Relaxed structures from a DFT study of F on O's site next to interstitial H in Al2O3 (C2/m); at a 3-fold site of O

They can include metastable forms, forms that only their symmetry keeps from distorting, and reference structures, such as a clean host or a free molecule. Many lattices were held, and may come from another functional. Learned potentials proposed many of the starting structures, and made any amorphous part.

A supercell with the defect (40 Al, 1 F, 1 H and 59 O atoms), relaxed in HSE06:
101
Lattice="4.5511 -7.275 5.4425 -4.5511 -7.275 -5.4425 2.7066 0 -10.9108" pbc="T T T"
Al -1.173 -7.271 -14.734
O -0.797 -7.262 -13.017
Al -1.108 -8.717 -11.883
Al -1.125 -5.78 -11.917
O 0.745 -11.651 -11.342
O 0.753 -5.818 -11.297
O 0.783 -2.907 -11.26
O 0.751 -8.74 -11.249
O -1.226 -7.276 -10.519
Al 0.621 -10.301 -10.033
Al 0.634 -7.174 -10.02
Al 0.604 -4.349 -9.89
O 2.456 -13.096 -9.61
O 2.412 -10.168 -9.565
O 2.437 -7.285 -9.601
O 2.438 -4.367 -9.573
O 2.439 -1.45 -9.566
Al 3.373 -11.637 -9.298
Al 3.392 -8.726 -9.295
Al -2.538 -7.266 -9.283
Al 3.372 -5.826 -9.309
Al 3.363 -2.907 -9.276
O 0.343 -11.7 -8.871
F 0.357 -8.582 -8.828
O 0.314 -5.829 -8.787
O 0.296 -2.906 -8.763
O 3.848 -11.643 -7.611
O 3.847 -8.72 -7.603
O -2.102 -7.295 -7.582
O 3.742 -5.848 -7.599
O 3.739 -2.91 -7.561
H -0.26 -10.097 -7.491
Al 0.63 -11.481 -7.12
Al 0.69 -5.871 -7.07
Al 0.695 -2.905 -7.057
Al 0.658 -8.896 -6.952
O 1.594 -13.006 -6.799
O 1.582 -7.37 -6.807
O 1.61 -4.386 -6.778
O 1.612 -1.431 -6.764
O 1.812 -10.199 -6.708
Al 3.564 -10.186 -6.462
Al 3.443 -7.304 -6.458
Al -2.429 -5.824 -6.45
Al 3.443 -4.399 -6.476
Al -2.469 -8.723 -6.413
O -0.629 -11.655 -5.787
O 5.299 -7.261 -5.828
O -0.608 -5.82 -5.828
O -0.604 -2.908 -5.821
O -0.638 -8.692 -5.72
O 3.354 -11.657 -5.077
O 3.344 -8.714 -5.076
O -2.604 -7.262 -5.078
O 3.299 -5.831 -5.116
O 3.328 -2.886 -5.036
Al 5.161 -5.872 -4.487
Al -0.761 -4.364 -4.468
Al -0.785 -10.182 -4.434
Al 5.156 -8.725 -4.448
Al -0.766 -7.282 -4.441
O 1.078 -4.376 -4.155
O 1.088 -13.089 -4.134
O 1.074 -10.176 -4.124
O 1.086 -7.277 -4.128
O 1.077 -1.437 -4.149
Al 2.025 -11.631 -3.867
Al 2.03 -8.729 -3.848
Al 2.022 -5.821 -3.85
Al 1.972 -2.909 -3.837
O -1.086 -11.642 -3.318
O -1.102 -8.731 -3.28
O 4.845 -7.28 -3.324
O -1.07 -5.821 -3.334
O -1.04 -2.906 -3.322
O 2.42 -11.64 -2.15
O 2.42 -8.729 -2.137
O 2.419 -5.81 -2.142
O 2.228 -2.904 -2.116
Al -0.636 -11.647 -1.638
Al -0.657 -8.734 -1.597
Al 5.248 -7.218 -1.618
Al -0.668 -5.821 -1.636
Al -0.63 -2.905 -1.615
O 0.283 -13.101 -1.341
O 0.273 -10.188 -1.306
O 0.267 -7.274 -1.324
O 0.251 -4.384 -1.3
O 0.246 -1.424 -1.298
Al 2.123 -10.187 -1.007
Al 2.117 -7.27 -1.009
Al 2.093 -4.368 -0.983
O 3.942 -7.267 -0.382
O 1.957 -11.626 0.358
O 1.961 -8.733 0.36
O 1.946 -5.829 0.357
O 1.938 -2.907 0.389
Al 3.791 -8.718 0.981
Al 3.796 -5.808 0.965
O 3.481 -7.26 2.111
Al 3.866 -7.263 3.821

A supercell with the defect (40 Al, 1 F, 1 H and 59 O atoms), relaxed in PBEsol:
101
Lattice="4.5511 -7.275 5.4425 -4.5511 -7.275 -5.4425 2.7066 0 -10.9108" pbc="T T T"
Al -1.164 -7.27 -14.731
O -0.772 -7.262 -13.013
Al -1.104 -8.717 -11.882
Al -1.12 -5.781 -11.913
O 0.747 -11.656 -11.328
O 0.755 -5.811 -11.288
O 0.753 -8.739 -11.237
O 0.793 -2.906 -11.248
O -1.226 -7.275 -10.527
Al 0.618 -10.294 -10.019
Al 0.635 -7.176 -10.019
Al 0.606 -4.351 -9.891
O 2.451 -13.096 -9.606
O 2.409 -10.168 -9.557
O 2.435 -7.286 -9.595
O 2.438 -4.367 -9.567
O 2.438 -1.449 -9.561
Al 3.379 -11.637 -9.294
Al 3.401 -8.727 -9.29
Al -2.534 -7.263 -9.283
Al 3.381 -5.826 -9.305
Al 3.373 -2.907 -9.273
O 0.319 -11.703 -8.867
F 0.34 -8.588 -8.829
O 0.296 -5.83 -8.787
O 0.274 -2.906 -8.765
O 3.873 -11.643 -7.608
O 3.874 -8.721 -7.599
O -2.078 -7.295 -7.583
O 3.767 -5.848 -7.594
O 3.764 -2.909 -7.557
H -0.28 -10.1 -7.492
Al 0.627 -11.484 -7.118
Al 0.687 -5.871 -7.069
Al 0.69 -2.905 -7.059
Al 0.658 -8.896 -6.954
O 1.6 -13.005 -6.8
O 1.59 -7.371 -6.813
O 1.615 -4.385 -6.78
O 1.618 -1.43 -6.768
O 1.818 -10.202 -6.713
Al 3.573 -10.187 -6.458
Al 3.446 -7.304 -6.457
Al -2.428 -5.824 -6.451
Al 3.447 -4.396 -6.471
Al -2.465 -8.722 -6.415
O -0.627 -11.655 -5.78
O 5.3 -7.265 -5.818
O -0.607 -5.819 -5.818
O -0.603 -2.908 -5.813
O -0.637 -8.691 -5.717
O 3.354 -11.654 -5.085
O 3.343 -8.718 -5.086
O -2.605 -7.26 -5.089
O 3.297 -5.833 -5.124
O 3.325 -2.887 -5.046
Al 5.159 -5.87 -4.49
Al -0.766 -4.364 -4.47
Al -0.788 -10.182 -4.437
Al 5.157 -8.726 -4.45
Al -0.769 -7.279 -4.442
O 1.071 -4.381 -4.156
O 1.071 -1.434 -4.152
O 1.081 -13.086 -4.132
O 1.066 -10.176 -4.121
O 1.081 -7.277 -4.126
Al 2.031 -11.629 -3.866
Al 2.036 -8.729 -3.848
Al 2.029 -5.822 -3.847
Al 1.97 -2.91 -3.843
O -1.114 -11.642 -3.319
O -1.128 -8.73 -3.284
O 4.823 -7.28 -3.326
O -1.096 -5.82 -3.337
O -1.06 -2.905 -3.325
O 2.441 -11.64 -2.149
O 2.439 -8.73 -2.137
O 2.44 -5.81 -2.14
O 2.231 -2.904 -2.12
Al -0.645 -11.647 -1.639
Al -0.666 -8.734 -1.599
Al 5.244 -7.217 -1.62
Al -0.676 -5.821 -1.639
Al -0.631 -2.905 -1.617
O 0.287 -13.102 -1.347
O 0.275 -10.189 -1.309
O 0.269 -7.274 -1.328
O 0.255 -4.386 -1.3
O 0.25 -1.42 -1.299
Al 2.123 -10.187 -1.008
Al 2.117 -7.27 -1.01
Al 2.095 -4.368 -0.984
O 3.943 -7.268 -0.375
O 1.953 -11.626 0.347
O 1.958 -8.734 0.348
O 1.944 -5.83 0.346
O 1.937 -2.907 0.376
Al 3.787 -8.718 0.977
Al 3.791 -5.809 0.965
O 3.456 -7.261 2.107
Al 3.856 -7.263 3.817

A supercell with the defect (40 Al, 1 F, 1 H and 59 O atoms), relaxed in RPBE:
101
Lattice="4.5511 -7.275 5.4425 -4.5511 -7.275 -5.4425 2.7066 0 -10.9108" pbc="T T T"
Al -1.164 -7.269 -14.732
O -0.757 -7.261 -13.019
Al -1.1 -8.717 -11.887
Al -1.117 -5.781 -11.918
O 0.752 -11.656 -11.327
O 0.76 -5.812 -11.286
O 0.757 -8.739 -11.235
O 0.798 -2.906 -11.246
O -1.232 -7.274 -10.529
Al 0.614 -10.297 -10.017
Al 0.629 -7.175 -10.015
Al 0.601 -4.35 -9.884
O 2.448 -13.095 -9.601
O 2.405 -10.168 -9.551
O 2.43 -7.287 -9.589
O 2.435 -4.367 -9.563
O 2.435 -1.449 -9.556
Al 3.379 -11.637 -9.294
Al 3.4 -8.728 -9.29
Al -2.534 -7.263 -9.283
Al 3.38 -5.827 -9.306
Al 3.373 -2.907 -9.274
O 0.299 -11.702 -8.862
F 0.313 -8.589 -8.819
O 0.281 -5.83 -8.781
O 0.259 -2.906 -8.759
O 3.89 -11.644 -7.613
O 3.89 -8.721 -7.605
O -2.062 -7.296 -7.589
O 3.781 -5.849 -7.6
O 3.78 -2.909 -7.563
H -0.263 -10.104 -7.473
Al 0.626 -11.481 -7.117
Al 0.688 -5.873 -7.068
Al 0.69 -2.905 -7.059
Al 0.659 -8.9 -6.952
O 1.602 -13.005 -6.804
O 1.593 -7.373 -6.816
O 1.618 -4.385 -6.785
O 1.62 -1.43 -6.773
O 1.826 -10.202 -6.719
Al 3.58 -10.187 -6.463
Al 3.45 -7.304 -6.461
Al -2.423 -5.824 -6.457
Al 3.452 -4.397 -6.477
Al -2.461 -8.722 -6.422
O -0.622 -11.656 -5.777
O 5.305 -7.265 -5.816
O -0.602 -5.819 -5.818
O -0.599 -2.907 -5.812
O -0.632 -8.689 -5.716
O 3.351 -11.655 -5.085
O 3.339 -8.717 -5.087
O -2.61 -7.259 -5.091
O 3.292 -5.833 -5.126
O 3.32 -2.887 -5.048
Al 5.154 -5.87 -4.484
Al -0.77 -4.364 -4.466
Al -0.793 -10.182 -4.433
Al 5.152 -8.725 -4.443
Al -0.774 -7.279 -4.437
O 1.068 -4.381 -4.152
O 1.079 -13.086 -4.127
O 1.064 -10.176 -4.118
O 1.078 -7.277 -4.12
O 1.067 -1.433 -4.148
Al 2.031 -11.629 -3.867
Al 2.036 -8.729 -3.849
Al 2.029 -5.822 -3.848
Al 1.97 -2.91 -3.846
O -1.13 -11.642 -3.314
O -1.144 -8.73 -3.279
O 4.808 -7.279 -3.32
O -1.111 -5.82 -3.332
O -1.075 -2.905 -3.32
O 2.456 -11.64 -2.155
O 2.454 -8.73 -2.143
O 2.456 -5.809 -2.146
O 2.249 -2.903 -2.127
Al -0.644 -11.647 -1.64
Al -0.667 -8.734 -1.599
Al 5.244 -7.217 -1.619
Al -0.676 -5.821 -1.639
Al -0.632 -2.905 -1.618
O 0.29 -13.102 -1.352
O 0.278 -10.188 -1.314
O 0.272 -7.274 -1.333
O 0.258 -4.386 -1.307
O 0.253 -1.42 -1.306
Al 2.128 -10.187 -1.013
Al 2.122 -7.27 -1.015
Al 2.1 -4.368 -0.99
O 3.948 -7.268 -0.373
O 1.948 -11.626 0.346
O 1.952 -8.734 0.347
O 1.939 -5.831 0.344
O 1.932 -2.907 0.373
Al 3.782 -8.718 0.982
Al 3.786 -5.809 0.97
O 3.442 -7.26 2.112
Al 3.856 -7.263 3.818

A supercell with the defect (40 Al, 1 F, 1 H and 59 O atoms), relaxed in r2SCAN:
101
Lattice="4.5511 -7.275 5.4425 -4.5511 -7.275 -5.4425 2.7066 0 -10.9108" pbc="T T T"
Al -1.171 -7.271 -14.734
O -0.793 -7.262 -13.017
Al -1.106 -8.716 -11.882
Al -1.123 -5.779 -11.916
O 0.745 -11.651 -11.339
O 0.753 -5.817 -11.295
O 0.785 -2.906 -11.258
O 0.752 -8.739 -11.247
O -1.226 -7.277 -10.519
Al 0.621 -10.299 -10.029
Al 0.634 -7.175 -10.019
Al 0.604 -4.349 -9.891
O 2.455 -13.096 -9.61
O 2.411 -10.168 -9.565
O 2.436 -7.284 -9.6
O 2.438 -4.367 -9.572
O 2.438 -1.449 -9.566
Al 3.374 -11.637 -9.298
Al 3.394 -8.726 -9.295
Al -2.537 -7.266 -9.284
Al 3.374 -5.825 -9.308
Al 3.365 -2.907 -9.276
O 0.339 -11.701 -8.869
F 0.357 -8.583 -8.828
O 0.31 -5.829 -8.785
O 0.292 -2.906 -8.762
O 3.85 -11.642 -7.612
O 3.85 -8.72 -7.604
O -2.097 -7.296 -7.584
O 3.747 -5.848 -7.599
O 3.744 -2.909 -7.561
H -0.253 -10.098 -7.488
Al 0.628 -11.48 -7.119
Al 0.689 -5.869 -7.069
Al 0.694 -2.905 -7.056
Al 0.656 -8.894 -6.957
O 1.595 -13.005 -6.798
O 1.584 -7.369 -6.809
O 1.612 -4.385 -6.778
O 1.614 -1.43 -6.765
O 1.812 -10.198 -6.709
Al 3.565 -10.185 -6.461
Al 3.444 -7.304 -6.458
Al -2.429 -5.824 -6.45
Al 3.445 -4.399 -6.475
Al -2.468 -8.724 -6.414
O -0.629 -11.655 -5.786
O 5.299 -7.262 -5.827
O -0.608 -5.82 -5.826
O -0.604 -2.908 -5.82
O -0.637 -8.692 -5.722
O 3.354 -11.656 -5.078
O 3.344 -8.715 -5.078
O -2.604 -7.262 -5.08
O 3.299 -5.831 -5.116
O 3.328 -2.885 -5.037
Al 5.16 -5.871 -4.488
Al -0.762 -4.365 -4.468
Al -0.785 -10.183 -4.435
Al 5.156 -8.725 -4.449
Al -0.766 -7.281 -4.442
O 1.076 -4.377 -4.156
O 1.075 -1.437 -4.15
O 1.087 -13.089 -4.134
O 1.072 -10.177 -4.124
O 1.085 -7.277 -4.128
Al 2.026 -11.631 -3.867
Al 2.031 -8.729 -3.849
Al 2.023 -5.821 -3.85
Al 1.973 -2.91 -3.838
O -1.09 -11.642 -3.317
O -1.105 -8.731 -3.28
O 4.842 -7.279 -3.324
O -1.074 -5.821 -3.333
O -1.044 -2.906 -3.321
O 2.423 -11.641 -2.151
O 2.422 -8.73 -2.139
O 2.421 -5.81 -2.143
O 2.228 -2.905 -2.118
Al -0.639 -11.648 -1.637
Al -0.659 -8.734 -1.597
Al 5.247 -7.218 -1.618
Al -0.67 -5.822 -1.635
Al -0.632 -2.905 -1.614
O 0.284 -13.101 -1.341
O 0.274 -10.189 -1.306
O 0.268 -7.274 -1.324
O 0.251 -4.385 -1.299
O 0.247 -1.424 -1.298
Al 2.123 -10.187 -1.008
Al 2.117 -7.27 -1.009
Al 2.093 -4.368 -0.984
O 3.942 -7.267 -0.381
O 1.956 -11.627 0.356
O 1.96 -8.733 0.358
O 1.945 -5.83 0.355
O 1.938 -2.907 0.387
Al 3.79 -8.719 0.981
Al 3.794 -5.808 0.965
O 3.477 -7.261 2.112
Al 3.864 -7.264 3.821
